Relaxed structures: Fm-3m CaS(100) on Pm-3m CsPbCl3(100)

2 cells of CaS(100) on 1 of CsPbCl3(100), with [010] along [010]; the film is strained by −1.0% and −1.0% in the plane and +0.6% along its normal. The learned potential PET-MAD placed the film on the substrate, for up to three pairs of terminations. DFT then relaxed up to 6 Å on each side of the interface, with the rest of the substrate held and the rest of the film rigid, and the same atoms of each slab alone.

The interface (14 Ca, 12 Cl, 4 Cs, 4 Pb and 14 S atoms), relaxed in r2SCAN+rVV10:
48
Lattice="5.6251 0 0 0 5.6251 0 0 0 53.76" pbc="T T F"
Cl 2.775 2.801 6.964
Cs 5.617 5.624 7.508
Pb 2.801 2.815 9.734
Cl 2.793 0.001 9.868
Cl 5.617 2.798 9.873
Cs 0 0 12.66
Cl 2.813 2.813 12.66
Cl 2.813 0 15.472
Cl 0 2.813 15.472
Pb 2.813 2.813 15.472
Cs 0 0 18.285
Cl 2.813 2.813 18.285
Cl 2.813 0 21.097
Cl 0 2.813 21.097
Pb 2.813 2.813 21.097
Cs 0.02 0.058 23.885
Cl 2.8 2.76 23.909
Cl 2.793 0.006 26.779
Pb 2.805 2.818 26.795
Cl 5.618 2.804 26.778
S 2.799 2.808 29.628
Ca 5.612 2.806 29.661
Ca 2.798 5.621 29.661
S 5.61 5.619 29.701
Ca 2.798 2.807 32.538
S 5.611 2.807 32.506
S 2.798 5.62 32.506
Ca 5.611 5.619 32.49
S 2.798 2.807 35.356
Ca 5.611 2.807 35.356
Ca 2.798 5.619 35.356
S 5.611 5.619 35.356
Ca 2.798 2.807 38.215
S 5.611 2.807 38.215
S 2.798 5.619 38.215
Ca 5.611 5.619 38.215
S 2.798 2.807 41.074
Ca 5.611 2.807 41.074
Ca 2.798 5.619 41.074
S 5.611 5.619 41.074
Ca 2.801 2.806 43.94
S 5.613 2.807 43.905
S 2.8 5.62 43.905
Ca 5.614 5.619 43.94
Ca 5.615 2.805 46.709
Ca 2.803 5.618 46.709
S 2.803 2.807 46.791
S 5.615 5.62 46.791

The strained slab of Fm-3m CaS(100) alone (14 Ca and 14 S atoms), relaxed in r2SCAN+rVV10:
28
Lattice="5.6251 0 0 0 5.6251 0 0 0 30.24" pbc="T T F"
S 2.798 2.806 6.542
S 5.61 5.619 6.541
Ca 5.61 2.806 6.635
Ca 2.798 5.619 6.635
Ca 2.797 2.806 9.402
S 5.609 2.806 9.424
S 2.797 5.619 9.424
Ca 5.61 5.619 9.402
S 2.796 2.807 12.261
Ca 5.609 2.807 12.261
Ca 2.796 5.619 12.261
S 5.609 5.619 12.261
Ca 2.796 2.807 15.12
S 5.609 2.807 15.12
S 2.796 5.619 15.12
Ca 5.609 5.619 15.12
S 2.796 2.807 17.98
Ca 5.609 2.807 17.98
Ca 2.796 5.619 17.98
S 5.609 5.619 17.98
Ca 2.799 2.806 20.846
S 5.611 2.807 20.811
S 2.798 5.619 20.811
Ca 5.612 5.619 20.846
Ca 5.613 2.805 23.615
Ca 2.8 5.618 23.615
S 2.8 2.807 23.697
S 5.613 5.619 23.697

The interface (14 Ca, 12 Cl, 4 Cs, 4 Pb and 14 S atoms), relaxed in r2SCAN+rVV10:
48
Lattice="5.6251 0 0 0 5.6251 0 0 0 53.76" pbc="T T F"
Pb 2.801 2.806 7.022
Cl 5.622 2.8 7.415
Cl 2.805 5.62 7.415
Cl 2.81 2.803 9.697
Cs 5.623 5.618 9.744
Cl 2.813 0 12.568
Cl 0 2.813 12.568
Pb 2.813 2.813 12.568
Cs 0 0 15.38
Cl 2.813 2.813 15.38
Cl 2.813 0 18.193
Cl 0 2.813 18.193
Pb 2.813 2.813 18.193
Cs 0 0 21.006
Cl 2.813 2.813 21.006
Cl 2.854 0.062 23.662
Cl 0.025 2.941 23.737
Pb 2.837 2.86 23.859
Cs 0.016 0.302 26.15
Cl 2.847 2.463 26.642
S 0.064 2.229 29.543
Ca 2.877 2.276 29.507
S 2.881 5.09 29.557
Ca 0.069 5.039 29.798
Ca 0.066 2.25 32.433
S 2.878 2.265 32.422
Ca 2.88 5.077 32.433
S 0.067 5.063 32.495
S 0.067 2.258 35.294
Ca 2.88 2.258 35.294
Ca 0.067 5.071 35.294
S 2.88 5.071 35.294
Ca 0.067 2.258 38.153
S 2.88 2.258 38.153
S 0.067 5.071 38.153
Ca 2.88 5.071 38.153
S 0.067 2.258 41.012
Ca 2.88 2.258 41.012
Ca 0.067 5.071 41.012
S 2.88 5.071 41.012
S 2.881 2.259 43.843
S 0.069 5.071 43.843
Ca 0.07 2.258 43.878
Ca 2.883 5.07 43.878
Ca 2.884 2.257 46.647
Ca 0.071 5.069 46.647
S 0.071 2.258 46.73
S 2.884 5.071 46.73
